Relaxed structures: R-3m PdCoO2(0001) on Pnma Ba3GeO(010)

17 cells of PdCoO2(0001) on 2 of Ba3GeO(010), with [41-50] along [001]; the film is strained by +1.4% and −3.8% in the plane and +0.7% along its normal. The learned potential PET-MAD placed the film on the substrate, for up to three pairs of terminations. DFT then relaxed up to 6 Å on each side of the interface, with the rest of the substrate held and the rest of the film rigid, and the same atoms of each slab alone.

The strained slab of R-3m PdCoO2(0001) alone (34 Co, 68 O and 34 Pd atoms), relaxed in r2SCAN+rVV10:
136
Lattice="7.5074 0 0 0 15.1718 0 0 0 23.04" pbc="T T F"
Pd 4.063 0.777 6.586
Pd 6.712 1.669 6.586
Pd 1.855 2.562 6.586
Pd 4.504 3.454 6.586
Pd 7.154 4.347 6.586
Pd 2.296 5.239 6.586
Pd 4.946 6.132 6.586
Pd 0.088 7.024 6.586
Pd 2.738 7.917 6.586
Pd 5.387 8.809 6.586
Pd 0.53 9.701 6.586
Pd 3.179 10.594 6.586
Pd 5.829 11.486 6.586
Pd 0.971 12.379 6.586
Pd 3.621 13.271 6.586
Pd 6.271 14.164 6.586
Pd 1.413 15.056 6.586
O 4.03 0.759 8.636
O 6.68 1.652 8.636
O 1.822 2.544 8.636
O 4.472 3.437 8.636
O 7.121 4.329 8.636
O 2.264 5.222 8.636
O 4.913 6.114 8.636
O 0.055 7.007 8.636
O 2.705 7.899 8.636
O 5.355 8.792 8.636
O 0.497 9.684 8.636
O 3.147 10.576 8.636
O 5.796 11.469 8.636
O 0.939 12.361 8.636
O 3.588 13.254 8.636
O 6.238 14.146 8.636
O 1.38 15.039 8.636
Co 7.293 0.169 9.609
Co 2.435 1.061 9.609
Co 5.084 1.954 9.608
Co 0.227 2.846 9.609
Co 2.876 3.739 9.609
Co 5.526 4.631 9.609
Co 0.668 5.524 9.609
Co 3.318 6.416 9.609
Co 5.968 7.309 9.608
Co 1.11 8.201 9.609
Co 3.76 9.094 9.609
Co 6.41 9.986 9.609
Co 1.552 10.878 9.609
Co 4.201 11.771 9.608
Co 6.851 12.664 9.609
Co 1.993 13.556 9.609
Co 4.643 14.448 9.609
O 5.697 0.472 10.588
O 0.839 1.364 10.588
O 3.489 2.256 10.588
O 6.139 3.148 10.588
O 1.281 4.041 10.588
O 3.931 4.934 10.588
O 6.581 5.826 10.588
O 1.723 6.719 10.588
O 4.372 7.611 10.588
O 7.022 8.503 10.588
O 2.164 9.396 10.588
O 4.814 10.289 10.588
O 7.464 11.181 10.588
O 2.606 12.073 10.588
O 5.256 12.965 10.588
O 0.398 13.858 10.588
O 3.048 14.751 10.588
Pd 5.689 0.472 12.591
Pd 0.831 1.364 12.591
Pd 3.481 2.257 12.591
Pd 6.13 3.149 12.591
Pd 1.273 4.042 12.591
Pd 3.922 4.934 12.591
Pd 6.572 5.827 12.591
Pd 1.714 6.719 12.591
Pd 4.364 7.611 12.591
Pd 7.014 8.504 12.591
Pd 2.156 9.396 12.591
Pd 4.806 10.289 12.591
Pd 7.455 11.181 12.591
Pd 2.598 12.074 12.591
Pd 5.247 12.966 12.591
Pd 0.39 13.859 12.591
Pd 3.039 14.751 12.591
O 5.678 0.473 14.555
O 0.821 1.365 14.555
O 3.47 2.258 14.555
O 6.12 3.15 14.555
O 1.262 4.043 14.555
O 3.912 4.935 14.555
O 6.562 5.828 14.555
O 1.704 6.72 14.555
O 4.354 7.612 14.555
O 7.003 8.505 14.555
O 2.146 9.397 14.555
O 4.795 10.29 14.555
O 7.445 11.182 14.555
O 2.587 12.075 14.555
O 5.237 12.967 14.555
O 0.379 13.86 14.555
O 3.029 14.752 14.555
Co 4.086 0.776 15.558
Co 6.736 1.668 15.558
Co 1.878 2.561 15.558
Co 4.528 3.453 15.558
Co 7.177 4.346 15.558
Co 2.32 5.238 15.558
Co 4.969 6.131 15.558
Co 0.112 7.023 15.558
Co 2.761 7.916 15.558
Co 5.411 8.808 15.558
Co 0.553 9.701 15.558
Co 3.203 10.593 15.558
Co 5.853 11.485 15.558
Co 0.995 12.378 15.558
Co 3.645 13.27 15.558
Co 6.294 14.163 15.558
Co 1.437 15.055 15.558
O 7.341 0.186 16.443
O 2.483 1.078 16.443
O 5.133 1.971 16.443
O 0.275 2.863 16.443
O 2.925 3.756 16.443
O 5.575 4.648 16.443
O 0.717 5.541 16.443
O 3.366 6.433 16.443
O 6.016 7.326 16.443
O 1.158 8.218 16.443
O 3.808 9.111 16.443
O 6.458 10.003 16.443
O 1.6 10.895 16.443
O 4.25 11.788 16.443
O 6.899 12.68 16.443
O 2.042 13.573 16.443
O 4.691 14.465 16.443
